Relaxed point defects in O7V2Tl3Rb (P-3m1)

Each is one defect in a periodic cell, named by the atoms that it adds and removes. Nearby atoms may have rearranged, and its site needn't be the most stable one. Unless it was free, the lattice is the bulk crystal's, which may come from another functional.

N in place of one O atom (NO41Rb6Tl18V12, charge +1), loosely relaxed in r2SCAN:
78
Lattice="8.9365 5.1595 0 0 10.3189 0 0 0 15.6611" pbc="T T T"
Rb 0.002 3.45 0.689
Rb 3.015 8.611 0.727
Rb 5.966 13.729 0.72
O 1.4 0.84 1.633
O 2.974 3.567 1.638
O 4.366 5.984 1.65
O 7.543 6.002 1.619
O 0.006 8.744 1.631
O 1.583 5.991 1.671
O 5.975 8.745 1.686
O 7.367 11.135 1.743
O 4.607 11.129 2.003
V 2.977 5.173 2.191
V 8.935 5.197 2.161
V 6.036 10.295 2.376
Tl 5.958 6.887 3.297
Tl 0.029 6.966 3.32
Tl 2.858 1.814 3.365
O 2.957 5.145 4.006
O 8.899 5.226 3.974
O 6.281 10.106 4.192
Tl 5.961 3.596 4.563
Tl 2.987 8.69 4.618
Tl 8.927 8.764 4.83
V 3.022 5.238 5.797
V 8.894 5.217 5.768
V 5.826 10.477 5.911
O 5.536 12.124 6.153
O 7.511 4.385 6.316
O 4.495 4.561 6.305
O 8.881 6.822 6.338
O 2.956 6.872 6.274
O 1.365 9.571 6.282
O 1.685 4.399 6.438
O 4.374 9.67 6.354
Tl 0.259 7.018 7.138
N 7.113 10.014 7.07
Tl 2.98 12.004 7.122
Tl 5.956 6.87 7.238
Tl 5.928 3.525 8.358
Tl 2.962 8.663 8.442
O 7.136 10.552 8.396
Tl 0.241 3.247 8.528
O 4.34 5.843 9.311
O 4.47 10.971 9.338
O 2.892 3.458 9.426
O 1.515 5.881 9.37
O 7.451 5.908 9.415
O 1.317 11.032 9.371
O 8.793 13.782 9.357
O 5.596 8.542 9.517
V 5.908 10.168 9.68
V 2.934 5.092 9.901
V 8.851 15.394 9.915
Tl 2.921 11.931 11.032
Tl 5.829 6.679 11.102
Tl 0.101 6.906 11.065
O 6.406 10.533 11.361
O 2.966 5.18 11.697
O 8.901 15.356 11.709
Tl 0.145 3.35 12.343
Tl 2.908 8.474 12.318
Tl 6.037 13.787 12.357
V 6.108 10.342 13.189
V 3.015 5.137 13.513
O 4.67 9.522 13.536
V 0.032 10.269 13.523
O 7.419 9.483 13.833
O 6.061 11.882 13.89
O 0.062 1.571 14.021
O 4.417 4.315 14
O 1.445 9.465 14.022
O 1.633 4.319 14.059
O 3.033 6.744 14.065
O 7.584 14.641 14.101
Rb 0.011 6.853 15.012
Rb 5.984 6.909 14.952
Rb 3.049 12.004 14.974

N in place of one O atom (NO41Rb6Tl18V12, atomic moments summing to 0.7 μB), loosely relaxed in r2SCAN:
78
Lattice="8.9365 5.1595 0 0 10.3189 0 0 0 15.6611" pbc="T T T"
Rb 0.002 3.448 0.71
Rb 2.985 8.592 0.697
Rb 5.949 13.748 0.714
O 2.961 3.555 1.638
O 4.362 5.964 1.638
O 0.013 8.682 1.641
O 5.94 8.707 1.643
O 1.427 11.105 1.611
O 7.335 11.12 1.635
O 1.574 5.967 1.661
O 7.536 5.972 1.735
O 4.554 11.126 1.662
V 2.971 5.16 2.189
V 0.027 10.305 2.156
V 5.948 10.315 2.19
Tl 2.952 1.73 3.296
Tl 5.886 6.911 3.319
Tl 8.907 12.033 3.3
O 2.98 5.161 3.998
N 0.035 10.335 4.018
O 5.954 10.307 3.999
Tl 0.048 3.408 4.679
Tl 3.057 8.554 4.657
Tl 5.998 13.73 4.672
V 2.998 5.15 5.796
V 5.973 10.302 5.797
V 8.923 5.17 5.859
O 1.613 4.33 6.347
O 4.403 4.338 6.304
O 7.502 4.356 6.348
O 3.007 6.766 6.337
O 1.423 9.486 6.254
O 4.576 9.492 6.341
O 7.378 9.491 6.306
O 5.996 11.915 6.34
O 8.926 6.801 6.374
Tl 3.005 1.753 7.227
Tl 5.957 6.88 7.23
Tl 8.929 12.002 7.219
Tl 5.958 3.447 8.444
Tl 2.966 8.606 8.413
Tl 8.924 8.594 8.455
O 1.362 0.824 9.32
O 2.938 3.561 9.33
O 4.346 5.989 9.328
O 5.917 8.713 9.333
O 7.315 11.146 9.324
O 8.897 13.878 9.321
O 1.548 5.991 9.365
O 7.502 5.981 9.37
O 4.516 11.135 9.367
V 2.954 5.176 9.871
V 8.911 5.168 9.874
V 5.927 10.327 9.872
Tl 2.927 1.741 10.986
Tl 5.908 6.9 10.993
Tl 8.886 12.061 10.984
O 2.976 5.164 11.669
O 5.952 10.319 11.67
O 8.931 15.474 11.672
Tl 0.028 3.429 12.375
Tl 3.007 8.589 12.368
Tl 5.987 13.749 12.376
V 2.99 5.157 13.477
V 0.01 10.314 13.481
V 5.968 10.313 13.477
O 0.017 1.601 14.031
O 1.603 4.35 14.03
O 4.391 4.351 14
O 2.997 6.764 14.024
O 1.411 9.506 14.001
O 4.581 9.505 14.029
O 7.367 9.504 14.001
O 5.975 11.92 14.026
O 7.561 14.668 14.041
Rb 2.993 12.039 14.947
Rb 0.007 6.87 14.952
Rb 5.961 6.877 14.965

N in place of one O atom (NO41Rb6Tl18V12, charge -1), relaxed in r2SCAN:
78
Lattice="8.9365 5.1595 0 0 10.3189 0 0 0 15.6611" pbc="T T T"
Rb 2.979 8.606 0.733
Rb 8.922 8.605 0.735
Rb 5.951 13.751 0.73
O 1.375 0.811 1.599
O 2.961 3.556 1.602
O 1.567 5.973 1.642
O 4.357 5.97 1.602
O 7.52 5.967 1.641
O 5.929 8.715 1.628
O 7.327 11.137 1.617
O 8.92 13.872 1.608
O 4.534 11.135 1.668
V 2.97 5.161 2.156
V 8.926 5.161 2.157
V 5.94 10.325 2.186
Tl 2.925 1.745 3.298
Tl 5.93 6.893 3.284
Tl 8.902 12.042 3.283
O 2.994 5.144 3.954
O 0.014 10.313 3.955
O 5.964 10.32 3.968
Tl 3.086 8.595 4.675
Tl 8.893 8.628 4.697
Tl 6.021 13.679 4.675
V 3.02 5.13 5.759
V 0.044 10.299 5.76
V 5.996 10.3 5.807
O 0.09 1.584 6.312
O 1.652 4.296 6.317
O 4.429 4.315 6.253
O 3.029 6.743 6.295
O 1.456 9.487 6.253
N 7.401 9.489 6.316
O 7.587 14.652 6.304
O 4.589 9.426 6.367
O 6.062 11.955 6.361
Tl 5.969 7.178 7.127
Tl 8.693 11.873 7.128
Tl 3.03 11.999 7.212
Tl 5.967 3.598 8.367
Tl 2.841 8.502 8.363
Tl 8.925 8.599 8.383
O 2.991 3.541 9.349
O 1.403 11.104 9.339
O 1.523 5.928 9.399
O 4.309 6.013 9.363
O 7.537 6.026 9.392
O 5.918 8.719 9.37
O 4.52 11.143 9.394
O 7.319 11.146 9.367
O 8.853 13.89 9.369
V 2.949 5.151 9.9
V 8.923 5.182 9.896
V 5.923 10.334 9.901
Tl 2.934 1.735 10.99
Tl 5.907 6.894 10.976
Tl 8.889 12.063 10.981
O 0.003 0.021 11.701
O 2.965 5.141 11.705
O 5.932 10.328 11.706
Tl 0.03 3.43 12.386
Tl 3.013 8.59 12.382
Tl 5.987 13.744 12.382
V 2.988 5.151 13.506
V 0.012 10.319 13.502
V 5.963 10.318 13.507
O 4.392 4.344 14.02
O 2.997 6.763 14.041
O 1.415 9.509 14.016
O 7.367 9.509 14.016
O 7.561 14.666 14.046
O 0.017 1.606 14.054
O 1.6 4.347 14.062
O 4.577 9.507 14.063
O 5.973 11.925 14.054
Rb 0.005 6.877 14.959
Rb 5.963 6.878 14.959
Rb 2.984 12.036 14.964

N in place of one O atom (NO41Rb6Tl18V12, charge +3), loosely relaxed in r2SCAN:
78
Lattice="8.9365 5.1595 0 0 10.3189 0 0 0 15.6611" pbc="T T T"
Rb 0.01 3.449 0.63
Rb 3.068 8.632 0.674
Rb 5.973 13.726 0.677
O 3.019 3.581 1.644
O 1.618 6.001 1.634
O 0.035 8.736 1.615
O 4.397 6.018 1.684
O 7.589 6.005 1.655
O 1.453 11.131 1.651
O 7.466 11.176 1.782
O 6.108 8.794 1.919
V 2.999 5.192 2.18
V 0.041 10.335 2.164
O 4.741 11.174 2.185
V 6.191 10.37 2.531
Tl 2.91 1.806 3.342
Tl 5.999 6.853 3.322
Tl 0.143 6.998 3.336
O 2.892 5.193 4.013
O 0.024 10.279 3.999
Tl 5.796 3.672 4.443
O 6.609 10.361 4.376
Tl 0.131 3.222 4.521
Tl 3.133 8.686 4.865
V 2.838 5.162 5.789
V 8.83 15.372 5.773
V 6.167 10.714 6.055
O 5.484 12.234 6.141
O 7.323 4.461 6.249
O 0.065 1.489 6.326
O 1.594 4.135 6.309
O 4.344 4.615 6.313
O 2.523 6.769 6.409
O 1.116 9.133 6.409
O 4.981 9.639 6.551
Tl 5.984 6.799 7.201
Tl 2.916 11.998 7.182
Tl 0.415 7.087 7.293
N 7.649 10.743 7.383
Tl 0.119 3.27 8.448
Tl 5.834 3.548 8.365
Tl 3.119 8.654 8.65
O 7.145 10.993 8.659
O 8.826 13.647 9.11
O 4.275 5.885 9.235
O 1.438 5.961 9.16
O 2.823 3.503 9.284
O 7.427 5.776 9.307
O 1.273 10.973 9.287
O 4.409 10.927 9.445
O 5.766 8.62 9.487
V 2.848 5.137 9.763
V 5.907 10.25 9.792
V 8.839 15.269 9.769
Tl 2.785 1.692 11.027
Tl 0.03 6.868 11.049
Tl 5.857 6.641 11.055
O 2.831 5.211 11.542
O 6.25 10.508 11.507
O 8.871 15.165 11.547
Tl 2.932 8.511 12.327
Tl 8.928 8.565 12.289
Tl 5.974 13.685 12.318
V 6.014 10.324 13.348
V 2.942 5.133 13.378
V 8.916 15.374 13.377
O 8.922 6.692 13.819
O 4.587 9.504 13.755
O 1.565 4.323 13.939
O 4.339 4.297 13.85
O 1.391 9.456 13.941
O 7.354 9.468 13.924
O 2.989 6.724 13.97
O 5.984 11.882 13.999
O 7.538 14.609 13.99
Rb 2.964 1.72 14.927
Rb 5.978 6.839 14.953
Rb 0.025 6.864 14.992

N in place of one O atom (NO41Rb6Tl18V12, charge +2, atomic moments summing to 0.7 μB), loosely relaxed in r2SCAN:
78
Lattice="8.9365 5.1595 0 0 10.3189 0 0 0 15.6611" pbc="T T T"
Rb 0.021 3.444 0.666
Rb 3.016 8.611 0.691
Rb 5.97 13.747 0.701
O 1.407 0.831 1.648
O 2.981 3.574 1.648
O 4.373 5.995 1.648
O 7.551 6.01 1.645
O 1.587 5.995 1.687
O 5.985 8.749 1.671
O 7.382 11.132 1.728
O 8.932 13.9 1.653
O 4.618 11.138 1.939
V 0.003 0.036 2.178
V 2.988 5.183 2.193
V 6.04 10.304 2.336
Tl 2.905 1.796 3.326
Tl 5.958 6.906 3.287
Tl 0.025 6.955 3.311
O 2.99 5.161 4.016
O 8.908 5.222 3.997
O 6.258 10.136 4.178
Tl 5.984 3.69 4.533
Tl 2.922 8.641 4.594
Tl 0.184 3.497 4.669
V 3.034 5.245 5.801
V 8.909 5.231 5.783
V 5.796 10.507 5.86
O 5.519 12.131 6.094
O 0.024 1.693 6.317
O 7.497 4.459 6.349
O 4.521 4.603 6.328
O 2.917 6.877 6.29
O 1.359 9.545 6.298
O 4.437 9.667 6.348
O 1.709 4.354 6.403
Tl 0.297 7.058 7.104
N 7.191 10.146 7.136
Tl 2.907 1.722 7.174
Tl 5.966 6.804 7.253
Tl 5.932 3.524 8.401
O 7.085 10.504 8.43
Tl 0.267 3.256 8.541
Tl 2.894 8.618 8.509
O 4.403 5.787 9.279
O 1.577 5.929 9.323
O 8.879 13.77 9.327
O 1.298 0.757 9.365
O 2.873 3.455 9.414
O 7.432 5.847 9.384
O 4.405 10.958 9.392
O 5.503 8.531 9.558
V 5.816 10.147 9.745
V 2.965 5.095 9.873
V 8.859 15.384 9.896
Tl 2.852 1.661 11.088
Tl 5.862 6.636 11.127
Tl 0.133 6.89 11.059
O 6.306 10.489 11.416
O 2.995 5.191 11.66
O 8.896 15.346 11.683
Tl 2.922 8.49 12.342
Tl 0.094 3.359 12.35
Tl 6.024 13.755 12.367
V 6.067 10.327 13.266
V 3.012 5.133 13.481
V 0.02 10.265 13.503
O 4.633 9.52 13.665
O 7.393 9.47 13.872
O 6.046 11.878 13.936
O 0.049 1.568 13.997
O 1.617 4.328 14.01
O 4.401 4.301 13.985
O 3.034 6.736 14.044
O 1.427 9.46 14.013
O 7.57 14.642 14.079
Rb 0.024 6.857 15.002
Rb 5.986 6.886 14.962
Rb 3.034 12.012 14.981
